Relaxed structures from a DFT study of the etch step (*C)3Si(OH) + HBr(g) → (*C)3SiBr + H2O(g) (HBr replacing OH) on 4H-SiC(0001), with one OH on each top Si atom

They can include metastable forms, forms that only their symmetry keeps from distorting, and reference structures, such as a clean host or a free molecule. Many lattices were held, and may come from another functional. Learned potentials proposed many of the starting structures, and made any amorphous part.

A slab (1 Br, 48 C, 23 H, 11 O and 48 Si atoms), relaxed in r2SCAN+rVV10 with the first 36 atoms held:
131
Lattice="10.6518 0 0 -5.3259 9.2248 0 0 0 27.5" pbc="T T F"
H 0 0 6
H 5.326 0 6
H 2.663 1.538 6
H 7.989 1.538 6
H 0 3.075 6
H 5.326 3.075 6
H -2.663 4.613 6
H 2.663 4.613 6
H 0 6.15 6
H 5.326 6.15 6
H -2.663 7.688 6
H 2.663 7.688 6
C 0 0 7.098
C 5.326 0 7.098
C 2.663 1.537 7.098
C 7.989 1.537 7.098
C 0 3.075 7.098
C 5.326 3.075 7.098
C -2.663 4.612 7.098
C 2.663 4.612 7.098
C 0 6.15 7.098
C 5.326 6.15 7.098
C -2.663 7.687 7.098
C 2.663 7.687 7.098
Si 3.551 0 7.729
Si 8.877 0 7.729
Si 0.888 1.537 7.729
Si 6.214 1.537 7.729
Si -1.775 3.075 7.729
Si 3.551 3.075 7.729
Si 0.888 4.612 7.729
Si 6.213 4.612 7.729
Si -1.775 6.15 7.729
Si 3.551 6.15 7.729
Si -4.438 7.687 7.729
Si 0.888 7.687 7.729
C 3.549 0 9.615
C 8.876 0.002 9.614
C 0.887 1.539 9.614
C 6.214 1.536 9.615
C -1.776 3.078 9.617
C 3.552 3.075 9.614
C 0.888 4.612 9.615
C 6.215 4.612 9.617
C -1.776 6.15 9.617
C 3.553 6.151 9.614
C -4.438 7.687 9.615
C 0.887 7.685 9.613
Si 0 0.001 10.242
Si 2.663 1.539 10.241
Si 7.988 1.54 10.244
Si -0.001 3.075 10.245
Si 5.328 3.073 10.244
Si -2.663 4.615 10.25
Si 2.665 4.613 10.242
Si -0.001 6.147 10.244
Si 5.328 6.149 10.246
Si -2.664 7.687 10.247
Si 2.663 7.689 10.239
Si -0.001 9.222 10.241
C 2.662 1.542 12.119
C 7.988 1.543 12.127
C -0.001 3.073 12.129
C 5.328 3.071 12.127
C -2.663 4.618 12.141
C 2.666 4.616 12.12
C 0 6.145 12.127
C 5.328 6.146 12.13
C -2.664 7.689 12.132
C 2.663 7.691 12.116
C -5.326 9.224 12.121
C -0.002 9.219 12.12
Si 1.774 0.008 12.758
Si 7.099 0.003 12.753
Si 4.437 1.53 12.755
Si 9.764 1.532 12.761
Si 1.777 3.081 12.755
Si 7.101 3.079 12.769
Si -0.886 4.609 12.769
Si 4.44 4.607 12.763
Si -3.553 6.157 12.778
Si 1.78 6.155 12.752
Si -0.887 7.681 12.76
Si 4.437 7.685 12.754
C 1.779 0.018 14.644
C 7.102 0.011 14.637
C 4.441 1.518 14.639
C 1.782 3.09 14.639
C 1.789 6.164 14.634
C -0.881 7.67 14.65
C 4.441 7.678 14.633
C 9.768 1.521 14.651
C 7.103 3.083 14.675
C -0.879 4.6 14.678
C 4.444 4.595 14.651
C -3.551 6.168 14.692
Si 8 1.535 15.264
Si 2.675 1.556 15.253
Si 0.023 3.046 15.264
Si 5.323 3.051 15.27
Si -2.658 4.623 15.264
Si 2.674 4.629 15.254
Si 0.032 6.143 15.261
Si 5.31 6.14 15.282
Si -2.646 7.721 15.268
Si 2.677 7.705 15.25
Si 0.013 9.208 15.254
Si 5.337 9.202 15.258
O 8.097 1.544 16.909
O 2.781 1.64 16.901
O 0.175 2.942 16.907
O 5.384 2.952 16.912
O 2.755 4.696 16.902
O 0.222 6.108 16.902
O 5.296 6.144 16.917
O -2.504 7.844 16.907
O 2.77 7.769 16.896
O -5.212 9.121 16.904
O 0.119 9.148 16.902
H 7.286 1.85 17.346
H 1.985 2.026 17.304
H -0.606 2.574 17.349
H 4.572 2.577 17.295
H 1.966 5.111 17.293
H 4.531 5.691 17.304
H -3.322 8.128 17.346
H 1.967 8.129 17.305
H 4.666 8.694 17.309
H -0.697 8.821 17.317
H -0.563 5.826 17.401
Br -2.604 4.662 17.534
